Relaxed structures from a DFT study of these cases:
- an O vacancy with added NH near the interface of amorphous HfO2 on amorphous In2O3
- an O vacancy near the interface of amorphous HfO2 on amorphous In2O3

They can include metastable forms and reference structures, such as a clean host or a free molecule. Learned potentials proposed many of the starting structures, and made any amorphous part.

A periodic cell (HHf40In52NO157, charge +3, net moment 1 μB), relaxed in r2SCAN:
251
Lattice="11 0 0 0 11 0 0 0 26.2338" pbc="T T T"
O 10.883 9.465 0.02
Hf 7.718 8.132 0.21
O 5.853 9.469 0.248
Hf 5.567 5.475 0.333
O 9.527 7.149 0.303
O 10.977 4.541 0.454
In 1.842 5.613 0.505
In 9.798 0.187 0.618
O 1.079 0.773 0.557
O 3.88 6.442 0.571
O 7.728 0.867 0.73
O 2.709 3.633 0.982
O 2.724 9.553 1.191
In 0.757 2.796 1.27
In 5.752 0.334 1.383
In 4.387 8.295 1.425
O 3.793 1.23 1.578
O 6.479 7.209 1.659
O 8.643 9.354 1.673
O 9.905 1.945 1.857
In 10.655 8.357 1.906
In 7.937 2.861 2.03
O 5.571 4.596 2.109
O 1.469 7.184 2.099
In 2.138 0.142 2.457
O 6.111 2.006 2.639
In 4.189 3.039 2.688
O 1.077 5.05 2.869
O 8.24 4.728 3.014
O 0.202 10.198 3.062
O 1.396 2.027 3.216
O 5.604 10.141 3.212
In 7.468 9.159 3.345
O 4.269 7.505 3.421
In 6.484 5.933 3.453
In 10.123 5.381 3.569
O 10.039 7.496 3.756
In 10.312 1.442 3.88
In 2.455 6.455 3.873
O 8.274 2.005 4.085
O 3.508 4.49 4.168
O 7.173 7.553 4.516
O 2.66 10.565 4.499
In 6.342 0.947 4.555
O 4.341 1.981 4.638
O 10.478 3.475 4.63
In 1.59 3.631 4.64
In 4.235 9.062 4.868
O 7.874 10.433 4.931
In 0.776 9.583 5.031
O 2.241 8.061 5.308
O 6.409 4.993 5.412
In 8.287 3.592 5.472
O 9.239 5.484 5.639
O 1.322 5.579 5.597
O 10.712 0.49 5.67
In 8.955 7.515 5.684
In 4.802 3.688 5.815
In 3.189 0.863 6.123
O 6.689 2.376 6.21
O 5.091 10.673 6.165
O 1.822 2.573 6.433
O 10.352 8.91 6.473
In 8.986 10.578 6.641
O 4.608 7.889 6.655
In 10.762 4.944 6.986
In 2.626 6.732 7.037
In 6.008 6.31 7.131
O 4.165 5.166 7.243
O 7.553 7.861 7.201
O 9.629 3.105 7.365
In 0.317 1.581 7.514
O 4.199 2.302 7.458
O 1.867 10.884 7.594
In 5.987 1.32 7.844
In 5.741 9.295 7.869
O 7.407 10.745 8.071
O 1.527 5.021 8.167
O 10.042 6.479 8.246
O 10.115 0.102 8.391
In 2.908 3.573 8.475
O 7.239 5.12 8.615
O 1.677 7.692 8.607
In 0.361 9.273 8.564
O 4.706 10.906 9.005
In 8.246 7.145 9.103
O 5.951 7.626 9.146
In 8.639 3.461 9.267
O 1.463 2.144 9.356
In 2.646 0.318 9.575
O 6.615 2.357 9.574
In 0.607 6.08 9.693
O 9.556 8.841 9.696
O 10.325 4.39 9.978
In 8.633 10.794 9.979
In 5.963 4.413 10.143
O 3.986 4.106 10.151
O 1.341 9.96 10.454
O 9.289 1.817 10.617
In 5.588 0.764 10.831
O 6.724 9.986 10.831
In 0.28 2.899 11.05
O 7.969 7.236 11.233
In 5.744 8.079 11.173
O 3.607 1.033 11.316
O 7.688 4.248 11.336
O 3.581 7.37 11.301
O 1.566 4.69 11.465
O 0.473 7.146 11.46
N 5.609 5.979 11.774
In 9.708 8.298 11.802
In 3.498 5.299 11.867
In 1.983 8.598 11.891
O 9.037 10.313 12.07
In 8.238 2.549 12.42
O 6.676 1.177 12.502
O 0.966 1.674 12.73
In 7.886 5.757 12.788
H 5.5 6.055 12.793
O 10.145 3.745 12.863
In 3.086 2.138 12.978
In 0.272 5.515 12.974
O 4.368 3.714 13.106
O 5.75 8.76 13.198
In 7.199 10.268 13.249
In 10.541 0.039 13.28
O 0.179 9.069 13.301
O 9.567 6.802 13.429
O 3.017 9.08 13.619
O 9.283 1.582 14.003
O 7.18 3.467 14.164
O 1.5 4.079 14.246
O 4.032 6.095 14.219
O 6.763 6.007 14.507
O 3.702 1.024 14.602
Hf 0.104 2.705 14.6
O 0.863 6.587 14.708
Hf 4.479 8.123 14.738
O 8.662 9.23 14.695
Hf 5.371 4.301 14.818
In 2.256 10.504 14.89
O 0.519 0.59 15.119
Hf 10.358 7.986 15.089
O 6.929 0.376 15.158
Hf 2.431 5.544 15.54
Hf 7.952 2.235 15.621
O 9.661 3.659 15.655
O 1.086 8.895 15.815
O 3.578 3.87 15.918
O 6.098 8.39 15.871
O 3.825 9.787 16.131
Hf 4.949 0.654 16.222
O 9.255 6.516 16.235
O 5.904 2.621 16.266
O 3.26 7.267 16.323
Hf 7.163 6.848 16.403
Hf 8.108 10.119 16.483
O 9.187 0.847 16.581
O 0.903 2.5 16.59
O 5.72 5.368 16.663
O 10.131 9.327 16.846
Hf 9.397 4.749 17.317
Hf 0.124 0.836 17.419
O 1.753 5.097 17.384
O 8.046 3.235 17.494
Hf 2.326 8.564 17.512
O 6.283 10.722 17.466
O 3.683 1.209 17.637
Hf 2.582 3.167 17.663
O 7.895 8.387 17.695
O 1.54 10.447 17.874
Hf 6.255 4.017 18.004
O 7.656 5.648 18.223
O 0.701 7.529 18.183
O 4.41 3.494 18.555
O 10.628 4.476 18.803
Hf 9.961 8.619 18.84
O 8.541 10.374 18.789
O 1.522 1.713 18.948
O 10.105 1.58 19.045
Hf 6.611 9.682 19.122
O 3.223 9.092 19.25
Hf 2.967 0.203 19.402
Hf 1.23 5.846 19.4
O 5.881 7.854 19.383
O 3.161 6.347 19.552
O 2.158 3.927 19.655
O 9.082 7.203 19.895
O 5.019 10.754 19.896
O 6.169 4.469 20.082
Hf 0.26 2.949 20.154
Hf 7.173 6.399 20.226
O 10.529 9.897 20.265
Hf 8.975 0.593 20.432
Hf 4.124 3.675 20.536
O 7.243 1.789 20.599
Hf 4.072 7.684 20.554
O 0.527 7.421 20.688
O 3.692 1.713 20.785
O 7.239 10.226 21.043
O 0.31 4.91 21.206
O 1.953 10.753 21.21
O 8.468 5.127 21.282
O 9.612 2.479 21.353
Hf 5.669 0.773 21.549
O 5.512 6.64 21.52
Hf 7.493 3.479 21.831
Hf 0.874 9.102 21.761
Hf 9.925 6.525 21.862
O 1.121 2.466 22
O 3.231 4.726 21.995
O 7.837 7.571 22.002
O 5.409 2.845 22.149
O 2.813 8.058 22.073
O 9.353 0.109 22.376
O 10.04 8.515 22.666
O 4.28 10.914 22.723
Hf 2.494 1.047 22.83
Hf 8.078 9.543 22.885
Hf 1.347 4.428 23.032
O 6.498 4.768 23.204
O 0.665 6.435 23.246
Hf 10.261 1.764 23.292
Hf 6.529 6.783 23.399
O 6.81 0.308 23.496
O 8.25 2.775 23.521
Hf 4.484 4.378 23.619
O 6.184 8.816 23.628
O 0.834 0.563 23.81
O 3.034 2.8 23.817
O 9.22 6.26 23.917
O 1.185 9.003 23.852
O 10.803 3.625 24.04
O 4.598 6.411 23.996
Hf 2.657 7.291 24.031
O 2.524 5.204 24.534
Hf 5.05 10.283 24.524
Hf 10.494 7.842 24.708
O 8.597 8.994 24.809
O 3.154 0.387 24.881
O 9.379 1.098 25.02
O 3.557 8.883 24.951
Hf 7.453 1.756 25.09
In 9.411 4.704 25.321
O 6.908 6.538 25.442
O 4.999 3.868 25.521
O 5.505 1.111 25.562
O 1.303 7.343 25.646
Hf 1.808 10.041 25.582
In 3.591 2.211 25.861
O 7.851 3.574 26.185

A periodic cell (HHf40In52NO157, charge +3, net moment 1 μB), relaxed in r2SCAN:
251
Lattice="11 0 0 0 11 0 0 0 26.2338" pbc="T T T"
O 10.882 9.465 0.026
Hf 7.718 8.14 0.211
Hf 5.56 5.473 0.328
O 9.526 7.151 0.303
O 5.851 9.469 0.251
O 10.979 4.541 0.461
In 1.841 5.616 0.511
In 9.797 0.187 0.61
O 1.083 0.771 0.559
O 3.878 6.445 0.582
O 7.728 0.866 0.728
O 2.711 3.632 0.984
O 2.726 9.551 1.193
In 0.76 2.794 1.274
In 5.754 0.333 1.384
In 4.389 8.296 1.436
O 3.795 1.228 1.581
O 6.486 7.223 1.675
O 8.641 9.352 1.682
O 9.91 1.937 1.855
In 10.651 8.358 1.913
In 7.944 2.852 2.025
O 5.572 4.593 2.101
O 1.464 7.187 2.111
In 2.142 0.137 2.461
O 6.114 2.006 2.638
In 4.191 3.036 2.69
O 1.087 5.049 2.873
O 8.26 4.726 2.985
O 0.209 10.189 3.076
O 1.4 2.02 3.22
O 5.612 10.137 3.217
In 6.513 5.913 3.436
O 4.263 7.512 3.43
In 7.462 9.129 3.352
In 10.132 5.371 3.573
O 10.016 7.484 3.753
In 10.317 1.422 3.876
In 2.46 6.452 3.882
O 8.28 1.992 4.08
O 3.511 4.481 4.176
In 6.353 0.933 4.545
O 7.157 7.53 4.544
O 2.669 10.555 4.501
O 4.345 1.968 4.637
O 10.478 3.461 4.619
In 1.59 3.623 4.646
In 4.245 9.059 4.884
O 7.882 10.412 4.931
In 0.791 9.579 5.05
O 2.254 8.052 5.332
O 6.425 4.955 5.375
In 8.306 3.566 5.485
O 1.32 5.572 5.601
O 10.709 0.474 5.673
O 9.246 5.472 5.651
In 8.962 7.504 5.688
In 4.81 3.667 5.815
In 3.192 0.854 6.122
O 6.696 2.353 6.206
O 5.101 10.669 6.179
O 1.823 2.562 6.44
O 10.361 8.89 6.48
In 8.984 10.552 6.646
O 4.627 7.883 6.672
In 10.767 4.941 7.009
In 6.046 6.303 7.048
In 2.646 6.714 7.05
O 4.208 5.156 7.242
O 7.56 7.86 7.218
O 9.645 3.081 7.348
In 0.319 1.552 7.513
O 4.204 2.288 7.464
O 1.868 10.863 7.583
In 5.98 1.263 7.81
In 5.746 9.245 7.928
O 7.408 10.705 8.086
O 1.555 5.022 8.159
O 10.063 6.482 8.272
O 10.115 0.072 8.395
In 2.895 3.54 8.479
O 7.298 5.093 8.496
O 1.703 7.68 8.626
In 0.354 9.235 8.575
O 4.702 10.868 9.002
In 8.246 7.115 9.115
O 5.956 7.545 9.192
In 8.667 3.423 9.253
O 1.467 2.112 9.356
O 6.61 2.338 9.524
In 2.646 0.286 9.567
In 0.641 6.06 9.709
O 9.549 8.815 9.713
O 10.383 4.341 9.913
In 5.959 4.402 9.935
In 8.627 10.769 9.986
O 3.976 4.119 10.141
O 1.347 9.936 10.455
O 9.294 1.793 10.607
In 5.596 0.748 10.81
O 6.703 9.954 10.844
In 0.301 2.886 11.053
O 7.759 4.259 11.227
O 7.912 7.246 11.248
In 5.755 7.982 11.225
O 3.616 1.035 11.292
O 3.653 7.361 11.379
O 1.586 4.706 11.473
O 0.47 7.142 11.467
N 5.811 5.579 11.822
In 9.693 8.281 11.815
In 3.529 5.329 11.878
In 2.005 8.576 11.887
O 9.031 10.3 12.071
H 5.696 4.696 12.342
In 8.24 2.572 12.388
O 6.684 1.185 12.476
O 0.976 1.664 12.733
O 10.161 3.728 12.831
In 7.806 5.778 12.834
In 3.093 2.122 12.961
In 0.254 5.513 12.976
O 4.333 3.723 13.142
O 5.803 8.688 13.214
In 7.189 10.269 13.234
In 10.527 0.033 13.287
O 0.175 9.065 13.305
O 9.537 6.795 13.432
O 3.037 9.079 13.616
O 9.271 1.595 13.984
O 7.163 3.522 14.111
O 4.033 6.085 14.225
O 1.475 4.093 14.258
O 3.695 1.018 14.59
Hf 0.099 2.701 14.599
O 6.785 6.024 14.632
O 0.842 6.601 14.703
Hf 4.493 8.102 14.734
O 8.66 9.253 14.699
Hf 5.356 4.364 14.861
In 2.249 10.493 14.882
O 6.914 0.392 15.14
O 0.513 0.587 15.117
Hf 10.338 7.996 15.097
Hf 2.403 5.553 15.544
Hf 7.936 2.266 15.584
O 9.652 3.685 15.625
O 1.075 8.89 15.819
O 3.56 3.889 15.93
O 6.071 8.407 15.914
O 3.815 9.798 16.134
Hf 4.936 0.661 16.215
O 5.896 2.651 16.24
O 9.255 6.552 16.272
O 3.243 7.275 16.312
Hf 7.138 6.868 16.469
Hf 8.103 10.154 16.481
O 9.168 0.889 16.562
O 0.886 2.499 16.592
O 5.671 5.39 16.734
O 10.139 9.399 16.853
Hf 9.398 4.761 17.304
Hf 0.106 0.827 17.415
O 1.724 5.106 17.382
O 8.036 3.257 17.46
Hf 2.326 8.574 17.516
O 6.279 10.751 17.463
O 3.671 1.222 17.627
Hf 2.569 3.173 17.664
O 7.906 8.424 17.711
O 1.543 10.454 17.873
Hf 6.251 4.018 18.023
O 7.661 5.646 18.247
O 0.69 7.55 18.19
O 4.404 3.482 18.561
O 10.613 4.483 18.805
Hf 9.943 8.638 18.828
O 8.53 10.412 18.785
O 1.513 1.718 18.949
O 10.098 1.589 19.042
Hf 6.605 9.701 19.118
O 3.227 9.103 19.251
Hf 2.96 0.213 19.399
Hf 1.215 5.858 19.402
O 5.883 7.865 19.38
O 3.148 6.362 19.543
O 2.15 3.939 19.652
O 9.079 7.219 19.902
O 5.015 10.775 19.891
O 6.156 4.477 20.093
Hf 0.252 2.957 20.151
Hf 7.171 6.412 20.236
O 10.517 9.903 20.262
Hf 8.968 0.606 20.434
Hf 4.113 3.678 20.539
O 7.235 1.8 20.598
Hf 4.067 7.69 20.552
O 0.53 7.423 20.702
O 3.679 1.719 20.794
O 7.232 10.232 21.043
O 0.303 4.916 21.208
O 1.947 10.758 21.207
O 8.462 5.135 21.287
O 9.606 2.487 21.352
O 5.508 6.655 21.525
Hf 5.662 0.78 21.55
Hf 7.485 3.488 21.833
Hf 0.867 9.11 21.762
Hf 9.922 6.533 21.864
O 1.115 2.473 22
O 3.224 4.736 21.996
O 7.834 7.578 22.008
O 2.812 8.063 22.074
O 5.401 2.849 22.153
O 9.348 0.116 22.376
O 10.037 8.522 22.669
O 4.276 10.915 22.722
Hf 2.489 1.052 22.827
Hf 8.075 9.55 22.886
Hf 1.34 4.432 23.034
O 6.492 4.774 23.207
Hf 10.258 1.771 23.289
O 0.657 6.438 23.254
Hf 6.527 6.788 23.405
O 6.804 0.312 23.496
O 8.244 2.777 23.518
Hf 4.476 4.381 23.619
O 6.184 8.819 23.635
O 0.829 0.567 23.805
O 3.028 2.803 23.818
O 9.212 6.267 23.921
O 1.183 9.005 23.854
O 10.796 3.631 24.043
O 4.597 6.413 24.005
Hf 2.654 7.294 24.03
O 2.52 5.207 24.536
Hf 5.046 10.286 24.524
Hf 10.493 7.845 24.71
O 8.597 9.004 24.813
O 3.15 0.388 24.88
O 9.377 1.103 25.017
O 3.556 8.885 24.951
Hf 7.45 1.76 25.088
In 9.411 4.713 25.329
O 4.995 3.868 25.52
O 6.903 6.544 25.451
O 5.503 1.113 25.565
O 1.304 7.347 25.65
Hf 1.809 10.039 25.586
In 3.588 2.209 25.862
O 7.851 3.575 26.183

A periodic cell (HHf40In52NO157, charge +4), relaxed in r2SCAN:
251
Lattice="11 0 0 0 11 0 0 0 26.2338" pbc="T T T"
O 10.854 9.486 0.001
Hf 7.712 8.129 0.201
Hf 5.583 5.441 0.278
O 9.511 7.151 0.27
O 5.805 9.459 0.274
O 10.931 4.568 0.437
In 1.787 5.653 0.504
O 3.88 6.387 0.518
In 9.794 0.219 0.637
O 1.027 0.816 0.575
O 7.688 0.879 0.752
O 2.68 3.648 0.982
O 2.737 9.649 1.123
In 4.257 8.254 1.324
In 5.684 0.324 1.389
In 0.722 2.876 1.387
O 3.745 1.25 1.594
O 6.485 7.17 1.605
O 8.637 9.346 1.66
O 9.871 1.972 1.913
In 10.721 8.308 1.852
In 7.881 2.821 2.004
O 1.484 7.185 2.037
O 5.579 4.553 2.051
In 2.086 0.127 2.448
O 6.065 1.984 2.67
In 4.174 3.046 2.664
O 0.967 4.693 2.903
O 8.175 4.64 3.137
O 0.171 10.152 3.079
O 1.31 1.906 3.304
O 4.266 7.437 3.348
In 7.426 9.177 3.293
O 5.562 10.162 3.278
In 6.33 5.977 3.381
In 10.109 5.321 3.518
In 2.356 6.387 3.717
O 10.012 7.43 3.693
In 10.259 1.407 3.941
O 8.226 1.926 4.088
O 3.493 4.476 4.135
O 7.073 7.564 4.466
O 2.646 10.529 4.527
In 6.313 0.92 4.573
In 1.585 3.546 4.612
O 4.293 1.956 4.667
In 4.2 9.024 4.776
O 10.404 3.423 4.871
In 0.752 9.521 5.014
O 7.85 10.361 4.96
O 2.223 8.002 5.22
In 8.134 3.672 5.264
O 6.299 4.996 5.311
O 1.322 5.548 5.53
In 8.899 7.538 5.528
O 9.161 5.511 5.643
O 10.681 0.429 5.736
In 4.738 3.657 5.812
In 3.164 0.845 6.136
O 6.653 2.413 6.217
O 5.084 10.715 6.237
O 1.837 2.563 6.456
O 10.319 8.83 6.496
O 4.569 7.907 6.614
In 8.964 10.513 6.665
In 10.769 4.795 6.772
In 5.984 6.336 6.939
In 2.586 6.696 6.918
O 7.514 7.875 7.101
O 4.148 5.176 7.213
In 0.304 1.554 7.528
O 4.196 2.321 7.563
O 9.818 3.09 7.628
O 1.846 10.891 7.639
In 5.983 1.272 7.834
In 5.674 9.304 7.837
O 1.446 4.999 8.133
O 7.406 10.698 8.108
O 7.217 5.11 8.427
O 9.794 5.958 8.418
O 1.55 7.669 8.45
O 10.088 0.048 8.484
In 2.872 3.616 8.494
In 0.392 9.348 8.571
In 8.161 7.19 8.966
O 4.687 10.842 9.094
O 5.987 7.687 9.162
In 9.002 4.006 9.31
O 1.47 2.15 9.353
In 2.679 0.353 9.604
O 6.513 2.2 9.643
In 0.554 6.174 9.569
In 5.923 4.179 9.696
O 9.55 8.634 9.748
In 8.582 10.868 10
O 4.013 4.44 10.082
O 1.423 9.91 10.412
O 9.269 2.095 10.614
O 10.557 4.594 10.594
In 5.492 0.818 10.946
O 6.704 10.046 10.902
In 0.374 2.748 11.057
O 7.873 6.877 11.127
In 5.639 8.204 11.125
O 7.471 4.536 11.217
O 3.521 1.244 11.345
O 3.725 7.332 11.319
O 0.663 7.057 11.45
N 6.985 5.881 11.577
O 1.945 4.226 11.83
In 9.767 8.193 11.824
In 2.072 8.588 11.867
In 3.722 5.366 11.978
O 9.101 10.261 11.964
In 8.229 2.674 12.402
O 6.768 1.216 12.495
H 7.03 5.926 12.608
O 0.799 1.67 12.811
In 0.438 5.42 12.833
In 2.949 2.461 13.025
O 4.63 3.76 13.038
O 5.902 8.629 13.142
O 9.984 3.942 13.167
O 0.27 9.06 13.242
In 7.24 10.269 13.211
O 9.643 6.88 13.433
O 3.21 9.168 13.467
In 10.371 10.947 13.47
O 9.226 1.627 14.019
O 4.035 6.1 14.127
O 7.294 3.524 14.2
In 8.704 5.229 14.296
O 1.536 3.938 14.351
O 3.636 1.147 14.542
O 6.776 5.984 14.632
O 8.868 9.463 14.582
Hf 0.082 2.65 14.694
O 0.832 6.447 14.699
Hf 4.54 8.157 14.7
In 2.291 10.533 14.744
Hf 5.393 4.336 14.844
O 6.898 0.342 15.125
Hf 10.569 8.095 15.087
O 0.508 0.562 15.174
Hf 2.454 5.543 15.565
Hf 7.905 2.126 15.67
O 9.592 3.703 15.727
O 1.293 8.907 15.651
O 6.239 8.464 15.76
O 3.605 3.877 15.891
O 3.917 9.807 15.973
Hf 4.906 0.649 16.169
O 5.894 2.626 16.208
O 9.101 6.383 16.175
O 3.386 7.241 16.294
Hf 8.091 10.031 16.475
O 9.153 0.806 16.584
O 0.815 2.491 16.648
Hf 7.048 6.856 16.559
O 5.644 5.358 16.765
O 10.033 9.245 16.848
O 1.779 5.072 17.38
Hf 2.266 8.541 17.388
Hf 0.094 0.777 17.454
Hf 9.3 4.698 17.476
O 6.266 10.745 17.451
O 3.619 1.158 17.578
O 7.99 3.163 17.56
Hf 2.553 3.121 17.665
O 7.83 8.353 17.741
O 1.48 10.393 17.904
Hf 6.2 3.972 18.059
O 0.682 7.471 18.073
O 7.618 5.601 18.301
O 4.382 3.383 18.56
O 10.633 4.457 18.827
Hf 9.953 8.61 18.844
O 8.511 10.358 18.782
O 1.502 1.678 18.947
O 10.074 1.577 19.048
O 3.208 9.061 19.146
Hf 6.574 9.686 19.112
O 5.845 7.835 19.329
Hf 2.932 0.153 19.392
Hf 1.233 5.834 19.383
O 2.134 3.894 19.634
O 3.157 6.296 19.556
O 9.03 7.205 19.887
O 4.973 10.72 19.903
O 6.085 4.471 20.102
Hf 0.246 2.92 20.172
Hf 7.115 6.412 20.275
O 10.503 9.917 20.252
Hf 8.937 0.586 20.432
Hf 4.081 3.644 20.545
Hf 4.027 7.702 20.499
O 7.2 1.788 20.591
O 0.474 7.436 20.588
O 3.659 1.681 20.79
O 7.203 10.22 21.035
O 0.299 4.903 21.19
O 1.929 10.732 21.194
O 8.44 5.105 21.252
O 9.58 2.467 21.357
O 5.456 6.699 21.514
Hf 5.63 0.761 21.552
Hf 0.844 9.088 21.733
Hf 7.455 3.471 21.837
Hf 9.899 6.508 21.834
O 1.095 2.45 21.997
O 3.193 4.713 21.98
O 7.797 7.554 22.003
O 2.768 8.059 22.023
O 5.368 2.827 22.159
O 9.316 0.106 22.377
O 10.004 8.504 22.623
O 4.246 10.895 22.722
Hf 2.468 1.04 22.825
Hf 8.047 9.541 22.878
Hf 1.317 4.425 23.028
O 6.45 4.789 23.157
O 0.663 6.458 23.179
Hf 10.223 1.759 23.305
Hf 6.465 6.804 23.398
O 6.772 0.319 23.495
O 8.206 2.786 23.532
Hf 4.44 4.373 23.606
O 6.156 8.83 23.636
O 0.803 0.571 23.825
O 2.984 2.804 23.805
O 1.153 9.024 23.811
O 9.233 6.25 23.886
O 10.764 3.627 24.018
O 4.555 6.409 23.987
Hf 2.614 7.296 23.993
O 2.484 5.211 24.515
Hf 5.011 10.287 24.531
Hf 10.465 7.85 24.671
O 8.576 8.992 24.786
O 3.124 0.406 24.861
O 3.517 8.884 24.936
O 9.33 1.1 25.029
Hf 7.405 1.754 25.092
In 9.378 4.707 25.305
O 6.911 6.531 25.404
O 4.978 3.835 25.486
Hf 1.756 10.076 25.548
O 5.465 1.101 25.58
O 1.266 7.358 25.592
In 3.521 2.22 25.863
O 7.797 3.597 26.187

A periodic cell (HHf40In52NO157, charge +4), relaxed in r2SCAN:
251
Lattice="11 0 0 0 11 0 0 0 26.2338" pbc="T T T"
O 10.906 9.477 0.019
Hf 7.738 8.145 0.218
Hf 5.555 5.478 0.294
O 9.539 7.159 0.3
O 5.855 9.472 0.263
O 10.967 4.565 0.474
In 9.826 0.202 0.625
O 1.092 0.807 0.561
In 1.818 5.658 0.578
O 3.878 6.452 0.561
O 7.739 0.869 0.745
O 2.725 3.66 0.988
O 2.775 9.625 1.151
In 0.778 2.845 1.331
In 5.747 0.339 1.387
In 4.36 8.295 1.416
O 3.802 1.259 1.59
O 6.507 7.239 1.679
O 8.671 9.354 1.683
O 9.928 1.962 1.866
In 10.709 8.347 1.898
In 7.948 2.828 2.009
O 5.587 4.6 2.069
O 1.495 7.24 2.094
In 2.151 0.145 2.45
O 6.117 2.013 2.653
In 4.209 3.059 2.687
O 1.068 4.857 2.912
O 8.229 4.65 3.12
O 0.212 10.201 3.082
O 5.61 10.146 3.235
O 1.401 1.979 3.255
In 7.457 9.122 3.322
In 6.454 5.939 3.42
O 4.28 7.479 3.413
In 10.148 5.349 3.547
O 10.019 7.457 3.733
In 2.409 6.445 3.807
In 10.337 1.408 3.881
O 8.294 1.917 4.071
O 3.535 4.491 4.179
In 6.364 0.922 4.543
O 7.135 7.536 4.542
O 2.692 10.55 4.5
In 1.604 3.607 4.632
O 4.362 1.968 4.657
O 10.461 3.443 4.704
In 4.246 9.047 4.844
In 0.808 9.573 5.031
O 7.865 10.358 4.952
In 8.273 3.608 5.337
O 2.262 8.044 5.304
O 6.386 4.973 5.362
O 1.351 5.575 5.597
In 8.96 7.524 5.639
O 10.749 0.476 5.689
O 9.226 5.489 5.656
In 4.792 3.673 5.826
In 3.211 0.865 6.112
O 6.719 2.391 6.193
O 5.116 10.683 6.193
O 1.878 2.586 6.441
O 10.355 8.898 6.473
In 9.012 10.595 6.62
O 4.635 7.894 6.662
In 10.791 4.923 6.93
In 6.053 6.317 6.983
In 2.638 6.716 7.015
O 7.561 7.831 7.21
O 4.224 5.17 7.292
O 9.735 3.076 7.397
In 0.369 1.577 7.508
O 4.231 2.315 7.527
O 1.905 10.899 7.582
In 6.02 1.285 7.795
In 5.783 9.298 7.837
O 7.454 10.738 8.066
O 1.54 5.007 8.18
O 10.087 6.434 8.252
O 10.153 0.085 8.401
In 2.938 3.596 8.521
In 0.333 9.247 8.537
O 7.321 5.12 8.554
O 1.653 7.686 8.569
O 4.76 10.9 9.036
In 8.298 7.083 9.076
In 8.72 3.445 9.199
O 6 7.665 9.203
O 1.495 2.173 9.379
In 2.688 0.332 9.537
O 6.661 2.384 9.514
In 0.628 6.055 9.711
O 9.515 8.789 9.743
In 5.995 4.383 9.953
In 8.722 10.832 9.988
O 10.266 4.43 10.124
O 4.038 4.259 10.229
O 1.301 10.027 10.371
O 9.268 1.871 10.625
In 5.613 0.896 10.826
O 3.153 7.411 10.762
O 6.823 10.177 10.826
In 0.289 2.874 11.087
In 6.108 8.268 11.137
O 3.622 1.083 11.285
O 7.865 7.111 11.289
O 7.36 4.358 11.511
O 1.565 4.729 11.462
O 0.405 7.154 11.471
N 4.134 7.089 11.552
In 9.607 8.25 11.861
In 1.752 8.76 11.896
In 3.484 4.975 12.145
O 9.061 10.294 12.081
In 8.245 2.662 12.415
H 4.029 7.686 12.399
O 6.677 1.296 12.533
O 0.961 1.662 12.748
O 10.131 3.754 12.891
In 3.051 2.015 13.042
In 0.216 5.524 12.976
In 7.804 5.714 13.047
O 5.877 8.774 13.134
O 4.516 3.492 13.157
In 7.215 10.403 13.278
O 3.156 8.871 13.439
O 0.206 9.024 13.352
O 9.5 6.827 13.481
In 10.299 10.874 13.634
O 9.258 1.632 14.011
O 3.881 5.986 14.042
O 1.595 3.999 14.168
O 7.318 3.699 14.267
O 6.403 6.196 14.511
O 3.7 0.857 14.581
Hf 0.168 2.658 14.589
O 8.857 9.43 14.661
O 0.737 6.404 14.812
Hf 4.655 8.021 14.765
In 2.299 10.298 14.797
Hf 5.378 4.279 14.886
O 0.598 0.532 15.134
O 6.954 0.381 15.174
Hf 10.467 8.003 15.216
Hf 2.402 5.487 15.551
Hf 8.002 2.229 15.651
O 9.742 3.625 15.693
O 1.262 8.782 15.742
O 6.339 8.499 15.76
O 3.596 3.84 15.914
O 3.959 9.66 16.013
Hf 4.973 0.593 16.218
O 5.934 2.594 16.222
O 9.152 6.488 16.218
O 3.444 7.136 16.278
Hf 7.168 6.85 16.533
Hf 8.112 10.065 16.539
O 9.217 0.815 16.57
O 0.967 2.453 16.564
O 5.767 5.31 16.719
O 10.037 9.232 16.913
Hf 9.412 4.721 17.327
Hf 0.176 0.789 17.42
O 1.782 5.046 17.392
Hf 2.344 8.476 17.421
O 8.08 3.196 17.516
O 6.284 10.71 17.496
O 3.689 1.135 17.607
Hf 2.609 3.106 17.681
O 7.79 8.345 17.781
O 1.547 10.363 17.879
Hf 6.295 3.964 18.067
O 0.72 7.453 18.111
O 7.681 5.602 18.282
O 4.445 3.412 18.557
O 10.649 4.444 18.793
O 8.536 10.344 18.803
O 1.542 1.664 18.932
Hf 10.021 8.6 18.896
O 10.129 1.547 19.035
O 3.236 9.033 19.193
Hf 6.605 9.652 19.159
Hf 2.97 0.128 19.402
Hf 1.246 5.812 19.397
O 5.856 7.82 19.397
O 3.174 6.291 19.548
O 2.171 3.879 19.647
O 9.069 7.206 19.915
O 5.003 10.707 19.922
O 6.155 4.46 20.107
Hf 0.271 2.916 20.152
Hf 7.165 6.395 20.267
O 10.55 9.919 20.285
Hf 8.979 0.583 20.429
Hf 4.127 3.639 20.543
Hf 4.057 7.655 20.545
O 7.239 1.782 20.586
O 0.505 7.443 20.616
O 3.696 1.679 20.789
O 7.238 10.216 21.058
O 0.326 4.903 21.187
O 1.975 10.719 21.209
O 9.618 2.466 21.343
O 8.475 5.111 21.289
O 5.501 6.644 21.548
Hf 5.67 0.757 21.557
Hf 7.495 3.466 21.841
Hf 0.887 9.085 21.77
Hf 9.929 6.514 21.859
O 1.126 2.447 21.993
O 3.239 4.714 21.981
O 7.834 7.559 22.015
O 2.8 8.034 22.067
O 5.41 2.828 22.157
O 9.351 0.108 22.378
O 10.042 8.506 22.655
O 4.287 10.897 22.729
Hf 2.513 1.043 22.825
Hf 8.083 9.541 22.895
Hf 1.359 4.421 23.029
O 6.503 4.764 23.202
O 0.684 6.441 23.203
Hf 10.27 1.754 23.293
Hf 6.531 6.781 23.419
O 6.813 0.307 23.5
O 8.261 2.765 23.522
Hf 4.482 4.375 23.612
O 6.199 8.812 23.653
O 0.85 0.552 23.812
O 3.03 2.803 23.808
O 9.239 6.258 23.915
O 1.187 9 23.852
O 10.811 3.621 24.032
O 4.613 6.401 24.037
Hf 2.658 7.282 24.038
O 2.529 5.202 24.517
Hf 5.057 10.282 24.538
Hf 10.494 7.85 24.706
O 8.616 9.006 24.814
O 3.171 0.41 24.871
O 3.551 8.891 24.944
O 9.386 1.087 25.02
Hf 7.462 1.749 25.093
In 9.427 4.701 25.318
O 5.006 3.857 25.509
O 6.929 6.539 25.457
O 5.515 1.111 25.573
O 1.288 7.313 25.624
Hf 1.81 10.079 25.559
In 3.583 2.225 25.867
O 7.867 3.568 26.183
